Relaxed surfaces of BeCa3Ag8V16O48 (P1)

Miller indices refer to the conventional cell with roughly a = 10.3 Å, b = 10.3 Å, c = 9.8 Å, alpha = 89.9°, beta = 89.7°, gamma = 90.2°. A slab's termination, or an adsorbate's site, needn't be the most stable one. Unless it was free, the lattice is the bulk crystal's, which may come from another functional.

A (101) slab (16 Ag, 2 Be, 6 Ca, 96 O and 32 V atoms), relaxed in PBEsol with the first 94 atoms held:
152
Lattice="10.289 0 0 -0.0105 14.2193 0 0 0 31.8353" pbc="T T F"
O 9.022 1.094 11.918
O 3.106 1.72 11.909
O 6.448 8.064 11.873
O 1.863 8.789 11.937
O 9.519 12.512 11.864
O 5.768 5.35 11.991
V 10.248 14.006 12.075
V 5.12 6.872 12.157
Ca 10.253 10.285 12.344
Ca 5.054 3.079 12.384
V 5.056 13.579 12.511
V 10.219 6.52 12.57
O 3.127 4.538 12.731
O 6.248 12.262 12.674
O 5.822 0.821 12.766
O 9.008 5.262 12.78
O 9.463 7.963 12.821
O 1.887 11.602 12.772
O 0.762 14.182 13.481
O 4.395 7.123 13.626
O 7.049 3.487 13.797
O 1.199 6.289 13.771
O 8.3 10.606 13.752
O 3.846 13.355 13.803
Ag 2.487 1.261 14.143
Ag 7.706 1.281 14.082
V 2.239 4.845 14.103
Ag 7.623 8.427 14.123
Ag 2.531 8.452 14.098
V 2.801 11.931 14.129
V 7.338 11.942 14.068
V 7.918 4.858 14.159
O 8.172 13.317 14.343
O 1.166 3.467 14.412
O 3.891 10.524 14.413
O 7.007 6.212 14.482
O 0.624 9.755 14.629
O 4.358 2.587 14.667
O 9.411 1.827 15.48
O 9 4.549 15.533
O 3.149 5.143 15.459
O 5.84 8.82 15.5
O 6.3 11.585 15.505
O 1.947 12.139 15.516
V 10.22 3.229 15.709
V 5.085 10.291 15.713
Ca 5.077 6.557 15.912
V 5.121 2.774 16.132
V 10.21 10.024 16.091
O 1.993 0.925 16.327
O 6.371 1.476 16.311
O 5.852 4.254 16.343
O 3.13 8.003 16.274
O 8.965 8.786 16.296
O 9.489 11.569 16.376
Be 9.671 12.982 16.999
O 0.657 3.371 17.207
O 4.358 10.475 17.198
O 8.386 13.856 17.241
O 7.054 6.915 17.304
O 1.131 9.7 17.325
O 3.931 2.554 17.436
V 7.474 1.055 17.618
V 2.207 8.277 17.634
V 2.816 1.163 17.711
Ag 2.484 4.688 17.683
Ag 7.668 4.691 17.691
V 7.91 8.286 17.677
Ag 7.394 11.74 17.66
Ag 2.536 11.863 17.657
O 1.133 6.887 17.87
O 8.293 2.414 18.032
O 3.864 13.945 18.008
O 4.296 6.047 18.139
O 6.955 9.58 18.101
O 0.496 13.124 18.091
O 6.424 0.676 18.992
O 9.494 5.124 18.983
O 8.987 7.925 19.037
O 3.07 8.551 19.027
O 1.838 1.401 19.056
O 5.733 12.181 19.11
V 10.223 6.617 19.194
V 5.084 13.702 19.275
Ca 10.228 2.897 19.463
Ca 5.019 9.909 19.503
V 5.031 6.191 19.63
V 10.183 13.351 19.689
O 6.223 4.874 19.792
O 3.092 11.369 19.85
O 9.438 0.575 19.94
O 1.863 4.214 19.891
O 5.787 7.651 19.885
O 8.973 12.093 19.899
O 0.6 3.056 7.433
O 4.849 10.24 7.411
V 0.005 3.243 8.883
V 5.304 10.113 8.925
O 9.621 4.844 9.065
O 6.491 8.719 9.148
O 9.042 2.024 9.182
O 3.217 1.232 9.269
O 1.787 8.061 9.327
O 6.125 11.469 9.385
Be 9.683 6.126 9.857
O 7.244 0.128 10.11
O 1.296 3.028 10.12
O 8.357 6.897 10.089
O 3.869 9.736 10.077
V 2.232 1.469 10.488
V 7.973 1.513 10.511
Ag 7.486 4.798 10.484
V 2.767 8.407 10.539
V 7.522 8.376 10.465
Ag 7.779 12.129 10.532
Ag 2.374 4.946 10.619
O 1.111 0.076 10.751
O 8.503 9.668 10.755
O 6.85 2.763 10.856
O 3.827 6.96 10.919
Ag 3.277 11.638 10.896
O 0.491 6.284 10.971
O 4.298 13.482 11.063
O 0.733 6.722 20.616
Ag 3.138 1.731 20.709
O 4.363 14.058 20.746
O 8.377 3.235 20.905
O 3.802 6.042 20.895
Ag 1.767 8.526 20.928
O 1.19 13.139 20.872
O 6.894 10.391 21.048
V 7.361 4.565 21.19
Ag 7.609 8.128 21.205
Ag 7.568 1.159 21.263
V 2.722 4.653 21.297
V 7.88 11.712 21.307
V 2.302 11.789 21.272
O 8.17 5.955 21.413
O 7.007 13.102 21.709
O 1.299 10.44 21.809
O 3.878 3.334 21.87
O 9.307 8.688 22.431
O 1.738 4.94 22.507
O 3.374 12.167 22.479
O 6.447 4.242 22.676
O 8.911 11.411 22.655
O 5.853 1.431 22.791
Ca 5.122 13.563 22.768
V 10.104 10.047 22.913
V 5.219 3.012 23.044
O 0.221 9.934 24.447
O 4.704 3.143 24.54

A (101) slab (16 Ag, 2 Be, 6 Ca, 96 O and 32 V atoms), relaxed in PBEsol with the first 95 atoms held:
152
Lattice="10.289 0 0 -0.0105 14.2193 0 0 0 32.2853" pbc="T T F"
O 9.022 1.094 11.918
O 3.106 1.72 11.909
O 6.448 8.064 11.873
O 1.863 8.789 11.937
O 9.519 12.512 11.864
O 5.768 5.35 11.991
V 10.248 14.006 12.075
V 5.12 6.872 12.157
Ca 10.253 10.285 12.344
Ca 5.054 3.079 12.384
V 5.056 13.579 12.511
V 10.219 6.52 12.57
O 3.127 4.538 12.731
O 6.248 12.262 12.674
O 5.822 0.821 12.766
O 9.008 5.262 12.78
O 9.463 7.963 12.821
O 1.887 11.602 12.772
O 0.762 14.182 13.481
O 4.395 7.123 13.626
O 7.049 3.487 13.797
O 1.199 6.289 13.771
O 8.3 10.606 13.752
O 3.846 13.355 13.803
Ag 2.487 1.261 14.143
Ag 7.706 1.281 14.082
V 2.239 4.845 14.103
Ag 7.623 8.427 14.123
Ag 2.531 8.452 14.098
V 2.801 11.931 14.129
V 7.338 11.942 14.068
V 7.918 4.858 14.159
O 8.172 13.317 14.343
O 1.166 3.467 14.412
O 3.891 10.524 14.413
O 7.007 6.212 14.482
O 0.624 9.755 14.629
O 4.358 2.587 14.667
O 9.411 1.827 15.48
O 9 4.549 15.533
O 3.149 5.143 15.459
O 5.84 8.82 15.5
O 6.3 11.585 15.505
O 1.947 12.139 15.516
V 10.22 3.229 15.709
V 5.085 10.291 15.713
Ca 5.077 6.557 15.912
V 5.121 2.774 16.132
V 10.21 10.024 16.091
O 1.993 0.925 16.327
O 6.371 1.476 16.311
O 5.852 4.254 16.343
O 3.13 8.003 16.274
O 8.965 8.786 16.296
O 9.489 11.569 16.376
Be 9.671 12.982 16.999
O 0.657 3.371 17.207
O 4.358 10.475 17.198
O 8.386 13.856 17.241
O 7.054 6.915 17.304
O 1.131 9.7 17.325
O 3.931 2.554 17.436
V 7.474 1.055 17.618
V 2.207 8.277 17.634
V 2.816 1.163 17.711
Ag 2.484 4.688 17.683
Ag 7.668 4.691 17.691
V 7.91 8.286 17.677
Ag 7.394 11.74 17.66
Ag 2.536 11.863 17.657
O 1.133 6.887 17.87
O 8.293 2.414 18.032
O 3.864 13.945 18.008
O 4.296 6.047 18.139
O 6.955 9.58 18.101
O 0.496 13.124 18.091
O 6.424 0.676 18.992
O 9.494 5.124 18.983
O 8.987 7.925 19.037
O 3.07 8.551 19.027
O 1.838 1.401 19.056
O 5.733 12.181 19.11
V 10.223 6.617 19.194
V 5.084 13.702 19.275
Ca 10.228 2.897 19.463
Ca 5.019 9.909 19.503
V 5.031 6.191 19.63
V 10.183 13.351 19.689
O 6.223 4.874 19.792
O 3.092 11.369 19.85
O 9.438 0.575 19.94
O 1.863 4.214 19.891
O 5.787 7.651 19.885
O 8.973 12.093 19.899
O 0.737 6.794 20.6
O 4.717 10.317 7.457
O 0.467 3.18 7.604
V 10.102 3.198 9.039
V 5.226 10.235 8.956
O 3.106 1.317 9.25
O 8.877 1.898 9.151
O 6.4 8.84 9.189
O 9.315 4.761 9.345
O 1.853 8.188 9.316
O 6.122 11.594 9.295
Be 9.583 6.148 9.912
O 8.383 7.134 10.006
O 3.816 9.968 10.141
O 7.196 14.163 10.23
O 1.012 2.82 10.265
V 7.902 1.395 10.532
V 2.171 1.457 10.521
V 2.809 8.521 10.542
V 7.478 8.501 10.47
Ag 7.769 12.059 10.53
Ag 7.424 4.763 10.583
Ag 2.919 11.895 10.721
O 8.405 9.863 10.795
O 1.147 14.171 10.778
O 6.784 2.627 10.863
O 3.951 7.158 10.897
O 0.416 6.333 10.98
O 4.306 13.496 11.067
Ag 3.087 1.631 20.749
Ag 1.727 8.648 20.826
O 4.369 14.051 20.765
O 8.349 3.204 20.947
O 3.792 5.995 20.915
O 1.197 13.14 20.883
O 6.873 10.445 21.066
V 7.331 4.543 21.198
Ag 7.62 8.137 21.164
Ag 7.557 1.15 21.255
V 2.691 4.66 21.279
V 2.306 11.797 21.275
V 7.878 11.754 21.303
O 8.139 5.918 21.478
O 7.029 13.174 21.707
O 3.833 3.318 21.827
O 1.249 10.48 21.828
O 9.264 8.712 22.44
O 3.374 12.152 22.502
O 1.7 4.934 22.586
O 6.336 4.214 22.659
O 8.899 11.448 22.666
Ca 5.118 13.523 22.743
O 5.728 1.465 22.943
V 10.069 10.07 22.921
V 5.113 3.035 23.08
Ag 2.907 4.689 24.294
O 0.195 9.951 24.458
O 4.488 3.323 24.598

A (101) slab (16 Ag, 2 Be, 6 Ca, 96 O and 32 V atoms), relaxed in PBEsol with the first 95 atoms held:
152
Lattice="10.289 0 0 -0.0105 14.2193 0 0 0 32.2853" pbc="T T F"
O 9.022 1.094 11.918
O 3.106 1.72 11.909
O 6.448 8.064 11.873
O 1.863 8.789 11.937
O 9.519 12.512 11.864
O 5.768 5.35 11.991
V 10.248 14.006 12.075
V 5.12 6.872 12.157
Ca 10.253 10.285 12.344
Ca 5.054 3.079 12.384
V 5.056 13.579 12.511
V 10.219 6.52 12.57
O 3.127 4.538 12.731
O 6.248 12.262 12.674
O 5.822 0.821 12.766
O 9.008 5.262 12.78
O 9.463 7.963 12.821
O 1.887 11.602 12.772
O 0.762 14.182 13.481
O 4.395 7.123 13.626
O 7.049 3.487 13.797
O 1.199 6.289 13.771
O 8.3 10.606 13.752
O 3.846 13.355 13.803
Ag 2.487 1.261 14.143
Ag 7.706 1.281 14.082
V 2.239 4.845 14.103
Ag 7.623 8.427 14.123
Ag 2.531 8.452 14.098
V 2.801 11.931 14.129
V 7.338 11.942 14.068
V 7.918 4.858 14.159
O 8.172 13.317 14.343
O 1.166 3.467 14.412
O 3.891 10.524 14.413
O 7.007 6.212 14.482
O 0.624 9.755 14.629
O 4.358 2.587 14.667
O 9.411 1.827 15.48
O 9 4.549 15.533
O 3.149 5.143 15.459
O 5.84 8.82 15.5
O 6.3 11.585 15.505
O 1.947 12.139 15.516
V 10.22 3.229 15.709
V 5.085 10.291 15.713
Ca 5.077 6.557 15.912
V 5.121 2.774 16.132
V 10.21 10.024 16.091
O 1.993 0.925 16.327
O 6.371 1.476 16.311
O 5.852 4.254 16.343
O 3.13 8.003 16.274
O 8.965 8.786 16.296
O 9.489 11.569 16.376
Be 9.671 12.982 16.999
O 0.657 3.371 17.207
O 4.358 10.475 17.198
O 8.386 13.856 17.241
O 7.054 6.915 17.304
O 1.131 9.7 17.325
O 3.931 2.554 17.436
V 7.474 1.055 17.618
V 2.207 8.277 17.634
V 2.816 1.163 17.711
Ag 2.484 4.688 17.683
Ag 7.668 4.691 17.691
V 7.91 8.286 17.677
Ag 7.394 11.74 17.66
Ag 2.536 11.863 17.657
O 1.133 6.887 17.87
O 8.293 2.414 18.032
O 3.864 13.945 18.008
O 4.296 6.047 18.139
O 6.955 9.58 18.101
O 0.496 13.124 18.091
O 6.424 0.676 18.992
O 9.494 5.124 18.983
O 8.987 7.925 19.037
O 3.07 8.551 19.027
O 1.838 1.401 19.056
O 5.733 12.181 19.11
V 10.223 6.617 19.194
V 5.084 13.702 19.275
Ca 10.228 2.897 19.463
Ca 5.019 9.909 19.503
V 5.031 6.191 19.63
V 10.183 13.351 19.689
O 6.223 4.874 19.792
O 3.092 11.369 19.85
O 9.438 0.575 19.94
O 1.863 4.214 19.891
O 5.787 7.651 19.885
O 8.973 12.093 19.899
O 0.737 6.794 20.6
O 4.759 10.309 7.435
O 0.466 3.184 7.607
V 5.247 10.215 8.939
V 10.101 3.201 9.041
O 3.102 1.324 9.248
O 8.881 1.895 9.156
O 6.421 8.825 9.177
O 9.309 4.763 9.345
O 1.832 8.152 9.32
O 6.134 11.576 9.304
Be 9.59 6.145 9.915
O 8.394 7.135 10.018
O 3.832 9.908 10.106
O 7.204 14.15 10.233
O 1.014 2.835 10.266
V 7.905 1.389 10.532
V 2.169 1.467 10.521
V 2.797 8.491 10.538
V 7.485 8.499 10.474
Ag 7.777 12.055 10.533
Ag 7.427 4.758 10.591
O 8.406 9.868 10.796
Ag 3.038 11.811 10.79
O 1.131 14.194 10.776
O 6.785 2.62 10.862
O 3.941 7.135 10.9
O 0.422 6.326 10.982
O 4.302 13.504 11.065
Ag 3.084 1.629 20.752
Ag 1.723 8.65 20.826
O 4.369 14.054 20.766
O 8.348 3.207 20.946
O 3.794 5.995 20.915
O 1.198 13.142 20.882
O 6.872 10.443 21.064
V 7.331 4.545 21.198
Ag 7.619 8.138 21.166
Ag 7.553 1.15 21.25
V 2.692 4.659 21.279
V 2.307 11.799 21.275
V 7.877 11.751 21.302
O 8.14 5.921 21.474
O 7.029 13.171 21.706
O 3.837 3.317 21.826
O 1.25 10.481 21.831
O 9.268 8.71 22.437
O 3.374 12.154 22.503
O 1.703 4.93 22.588
O 6.341 4.216 22.663
O 8.896 11.443 22.666
Ca 5.118 13.523 22.742
O 5.734 1.465 22.937
V 10.069 10.069 22.92
V 5.117 3.035 23.076
Ag 2.909 4.686 24.298
O 0.193 9.949 24.458
O 4.488 3.316 24.593

A (011) slab (16 Ag, 2 Be, 6 Ca, 96 O and 32 V atoms), relaxed in PBEsol with the first 94 atoms held:
152
Lattice="10.2599 0 0 -0.0452 14.2803 0 0 0 31.8093" pbc="T T F"
O 4.364 8.863 11.918
O 7.059 12.581 11.939
O 0.715 1.741 11.953
O 8.316 5.417 11.963
O 3.829 6.112 12.005
O 1.186 13.235 11.976
V 10.235 0.247 12.122
V 5.097 7.392 12.175
Ca 5.17 11.13 12.338
Ca 10.225 4.005 12.407
V 5.11 0.626 12.571
V -0.01 7.789 12.613
O 3.79 1.834 12.829
O 8.29 2.643 12.765
O 0.755 6.3 12.758
O 1.229 9.097 12.78
O 7.109 9.729 12.802
O 4.429 13.384 12.779
O 9.433 0.052 13.53
O 5.821 7.235 13.66
O 6.311 0.903 13.844
O 1.93 3.605 13.79
O 3.26 10.749 13.764
O 9.055 8.062 13.936
Ag 2.567 12.881 13.934
V 7.358 2.348 14.125
Ag 7.694 5.868 14.134
V 2.753 2.241 14.202
Ag 2.496 5.872 14.179
V 2.28 9.467 14.163
V 7.989 9.465 14.188
Ag 7.636 13.068 14.157
O 6.243 3.742 14.398
O 9.045 10.903 14.495
O 1.84 0.835 14.625
O 9.569 4.551 14.618
O 3.12 8.093 14.555
O 5.851 11.675 14.658
O 8.205 2.146 15.502
O 3.839 2.659 15.519
O 4.327 5.441 15.503
O 7.068 9.177 15.544
O 1.222 9.995 15.53
O 0.75 12.79 15.459
V 5.075 3.968 15.712
V -0.007 11.255 15.729
Be 1.208 14.259 15.783
Ca 5.112 7.724 15.936
V 0.011 4.38 16.122
V 5.113 11.464 16.133
O 1.219 5.703 16.319
O 7.027 6.299 16.303
O 4.364 9.994 16.35
O 8.209 13.345 16.337
O 0.826 2.974 16.36
O 3.863 12.743 16.369
O 1.906 0.173 17.194
O 5.843 3.768 17.173
O 9.559 10.988 17.191
O 9.017 4.613 17.387
O 3.195 7.393 17.38
O 6.286 11.713 17.443
Ag 7.726 2.433 17.681
Ag 2.508 2.471 17.746
V 2.286 6.033 17.706
V 7.956 6.021 17.661
Ag 2.518 9.554 17.697
Ag 7.684 9.611 17.72
V 2.808 13.117 17.725
V 7.356 13.142 17.718
O 9.014 7.436 17.91
O 6.327 0.284 18.013
O 3.185 4.682 18.071
O 1.944 11.752 18.056
O 5.816 8.29 18.207
O 9.484 1.154 18.311
O 4.385 2.021 19.027
O 7.079 5.739 19.047
O 1.206 6.393 19.085
O 0.69 9.18 19.062
O 8.291 12.855 19.072
O 3.805 13.55 19.114
V 10.21 7.685 19.23
V 5.118 0.55 19.283
Ca 5.19 4.288 19.447
Ca 10.2 11.444 19.516
V 0.011 0.947 19.722
V 5.085 8.065 19.68
O 1.25 2.255 19.888
O 7.129 2.888 19.911
O 4.45 6.542 19.888
O 3.765 9.273 19.937
O 8.265 10.082 19.873
O 0.73 13.738 19.866
O 5.462 4.219 7.349
O 9.971 11.173 7.322
V 4.933 4.157 8.845
V 0.054 11.256 8.873
Ca 5.018 0.499 9.077
O 3.706 5.397 9.148
O 4.286 2.59 9.152
O 1.247 12.603 9.196
O 8.411 6.116 9.341
O 6.723 13.388 9.308
O 0.833 9.887 9.361
O 8.782 11.613 9.921
O 6.273 4.527 10.017
O 3.182 0.005 10.189
O 1.943 7.15 10.296
V 7.821 12.991 10.489
Ag 2.518 2.304 10.596
V 2.734 5.761 10.593
V 7.438 5.841 10.561
Ag 2.542 9.313 10.572
V 2.26 12.891 10.562
O 9.011 0.019 10.82
O 3.258 11.572 10.828
O 1.728 4.423 10.875
O 6.343 7.228 10.933
Ag 8.413 9.719 10.858
O 5.839 0.949 11.101
Ag 7.004 2.849 11.071
O 9.434 7.925 11.206
O 5.852 0.423 20.737
O 9.622 7.443 20.808
O 6.377 8.196 20.912
Ag 6.897 12.88 20.915
O 9.12 1.211 21.044
O 3.404 3.917 20.986
O 1.725 10.929 21.035
Ag 7.806 6.047 21.162
V 8.001 2.605 21.325
V 2.284 2.669 21.311
Ag 2.694 5.971 21.293
V 2.67 9.604 21.327
V 7.41 9.659 21.289
Ag 2.411 13.35 21.303
O 3.007 1.281 21.717
O 8.922 4.17 21.709
O 1.785 8.158 21.687
O 6.314 10.98 21.79
Be 0.502 7.331 21.914
O 7.017 2.343 22.54
O 8.443 9.319 22.459
O 4.045 12.683 22.482
O 1.206 3.188 22.637
O 0.644 6.022 22.652
O 3.686 9.925 22.66
V 10.231 4.423 22.913
V 4.863 11.321 22.928
O 9.658 4.296 24.378
O 5.293 11.417 24.452

A (100) slab (8 Ag, 1 Be, 3 Ca, 48 O and 16 V atoms), relaxed in PBEsol with the first 33 atoms held:
76
Lattice="9.8661 0 0 0.0368 10.289 0 0 0 26.5652" pbc="T T F"
O 6.234 1.956 11.443
O 1.135 1.853 11.514
O 3.689 8.403 11.497
O 8.591 8.301 11.559
Be 0.351 0.571 11.977
O 3.125 3.819 11.977
O 8.184 3.949 11.95
O 1.766 6.373 11.981
O 6.67 6.364 11.961
O 8.789 0.759 12.565
O 1.27 9.743 12.63
O 3.728 0.803 12.705
O 6.304 9.632 12.665
V 2.508 5.15 13.033
V 7.442 5.167 13.029
Ag 0.076 7.707 13.239
Ag 5.013 7.729 13.237
Ag 4.995 2.637 13.272
Ag 9.842 2.85 13.331
V 7.512 0.041 13.483
V 2.545 0.051 13.573
O 6.267 4.416 13.942
O 3.746 5.87 13.869
O 8.644 5.89 13.924
O 1.334 4.505 14.016
O 6.807 1.29 14.518
O 1.83 1.264 14.626
O 3.284 9.068 14.571
O 8.21 9.119 14.57
O 3.723 3.259 15.119
O 1.314 7.147 15.115
O 6.27 7.126 15.068
O 8.666 3.293 15.194
O 6.685 6.015 7.295
O 1.96 5.8 7.358
O 8.897 4.546 7.585
O 4.063 4.227 7.732
V 7.649 5.186 8.366
Ag 0.34 6.692 8.405
V 2.851 4.957 8.465
Ag 5.226 6.88 8.542
O 6.778 4.005 9.431
O 1.865 3.77 9.493
O 8.3 6.49 9.541
O 3.501 6.215 9.689
O 1.524 8.149 9.799
O 8.503 1.932 9.985
O 6.284 8.463 10.015
O 3.525 1.692 10.112
V 2.421 2.714 10.731
V 7.418 2.894 10.65
V 2.614 7.363 10.716
V 7.445 7.47 10.734
Ca 5.018 0.042 10.863
Ca 5.019 5.201 15.66
Ca 0.06 5.259 15.729
V 7.457 2.345 15.83
V 7.488 7.994 15.825
V 2.533 2.367 15.866
V 2.574 7.969 15.852
O 3.635 6.887 16.487
O 8.554 6.951 16.513
O 6.282 3.249 16.61
O 1.377 3.305 16.633
O 3.366 1.333 17.034
O 8.279 1.287 16.982
O 1.97 9.049 17.094
O 6.822 9.057 17.053
Ag 0.276 1.653 18.057
Ag 5.238 1.66 18.11
V 7.709 10.227 18.133
V 2.79 10.263 18.174
O 8.946 9.527 18.864
O 4.016 9.612 18.966
O 1.759 0.758 19.247
O 6.747 0.743 19.252

A (001) slab (16 Ag, 2 Be, 6 Ca, 96 O and 32 V atoms), relaxed in PBEsol with the first 108 atoms held:
152
Lattice="10.2599 0 0 -0.0249 10.289 0 0 0 37.1797" pbc="T T F"
O 0.796 8.423 12.314
O 1.931 0.536 12.419
O 9.509 2.016 12.549
O 4.409 3.138 12.467
O 7.154 4.375 12.508
O 3.305 5.776 12.498
O 5.897 7.063 12.506
O 8.254 9.431 12.565
O 6.352 1.182 12.934
O 1.274 3.902 12.928
O 9.09 6.393 12.92
O 3.908 9.018 13.004
V 0.038 7.499 13.57
V 5.142 2.251 13.669
V 0.035 2.841 13.712
V 2.326 5.125 13.673
V 8.035 5.141 13.692
V 5.158 7.93 13.717
V 2.853 10.225 13.726
V 7.401 10.238 13.703
O 1.267 6.452 14.296
O 3.875 1.208 14.431
O 9.1 3.953 14.479
O 6.331 9.015 14.492
O 0.8 1.864 14.845
O 9.604 8.317 14.811
O 8.361 0.677 14.881
O 5.866 3.164 14.851
O 3.166 4.403 14.906
O 7.113 5.87 14.871
O 4.409 7.017 14.889
O 1.99 9.467 14.908
Ag 7.739 2.503 16.138
Ag 7.729 7.686 16.145
Ag 2.541 2.537 16.168
Ca 5.158 5.09 16.158
Ag 2.564 7.629 16.168
Ca -0.015 10.253 16.177
O 9.614 1.886 17.398
O 4.373 3.14 17.423
O 7.072 4.313 17.409
O 3.241 5.848 17.432
O 5.861 7.068 17.41
O 0.735 8.302 17.413
O 8.31 9.515 17.376
O 1.976 0.629 17.453
O 6.288 1.148 17.797
O 1.264 3.894 17.832
O 9.06 6.245 17.785
O 3.81 8.974 17.982
V 5.121 2.22 18.592
V 0.056 2.801 18.604
V 2.331 5.09 18.606
V 8.001 5.05 18.582
V -0.005 7.338 18.567
V 5.131 7.923 18.63
V 7.379 10.241 18.564
V 2.773 10.217 18.693
O 3.884 1.14 19.357
O 9.062 3.843 19.357
O 1.251 6.303 19.355
O 6.331 9.002 19.359
O 8.25 0.757 19.699
O 0.871 1.949 19.747
O 9.454 8.17 19.719
O 5.889 3.085 19.785
O 3.23 4.365 19.804
O 7.125 5.804 19.779
O 4.495 6.966 19.832
O 1.86 9.493 19.97
Ag 2.633 7.4 21.014
Ag 7.702 7.689 21.046
Ag 2.553 2.543 21.097
Ag 7.771 2.47 21.076
Ca 5.235 5.031 21.071
Be 1.274 9.674 21.399
O 0.816 8.388 22.18
O 1.952 0.5 22.285
O 4.43 3.102 22.333
O 9.529 1.981 22.415
O 7.175 4.34 22.374
O 3.325 5.741 22.364
O 5.917 7.028 22.372
O 8.274 9.396 22.431
O 6.373 1.146 22.8
O 1.295 3.867 22.794
O 9.111 6.358 22.786
O 3.928 8.983 22.87
V 0.059 7.464 23.436
V 5.163 2.216 23.535
V 2.346 5.09 23.539
V 0.056 2.806 23.578
V 8.055 5.105 23.558
V 5.179 7.895 23.583
V 2.874 10.19 23.592
V 7.421 10.203 23.569
O 1.287 6.416 24.162
O 3.895 1.173 24.297
O 9.121 3.917 24.345
O 6.352 8.98 24.358
O 8.381 0.642 24.747
O 0.82 1.829 24.711
O 5.887 3.128 24.717
O 7.134 5.834 24.737
O 9.625 8.281 24.677
O 3.186 4.367 24.772
O 4.429 6.982 24.755
O 2.01 9.432 24.774
O 5.579 6.869 7.349
O 8.483 9.915 7.594
O 1.669 0.328 7.685
O 4.429 3.373 7.657
O 6.369 1.42 7.809
O 3.577 8.713 7.954
V 4.992 7.743 8.523
V 7.351 0.105 8.564
V 5.127 2.348 8.64
V 2.705 10.046 8.695
O 6.218 8.952 9.057
O 3.874 1.067 9.178
O 4.553 6.712 9.846
O 8.023 0.746 9.964
O 5.777 3.21 9.99
O 1.894 9.428 10.154
Ag 2.867 7.516 11.043
Ag 7.032 8.682 11.011
Ag 3.317 1.847 11.1
Ag 7.657 2.494 11.188
Ca 5.242 5.058 11.243
Be 1.306 9.653 11.527
Ca 5.18 5.058 25.967
Ca 0.023 10.246 25.964
Ag 7.843 2.562 26.063
Ag 1.789 3.226 26.108
Ag 8.562 6.89 26.065
Ag 2.515 7.509 26.107
O 9.665 1.761 27.229
O 7.008 4.356 27.197
O 0.686 8.381 27.181
O 3.386 5.751 27.252
O 9.138 6.216 28.011
O 1.234 3.925 28.053
V 7.921 4.937 28.541
V 0.13 7.461 28.535
V 10.224 2.692 28.572
V 2.438 5.209 28.589
O 8.858 3.604 29.262
O 1.49 6.566 29.255
O 0.591 1.715 29.644
O 6.927 5.569 29.595
O 9.74 8.447 29.585
O 3.4 4.598 29.684
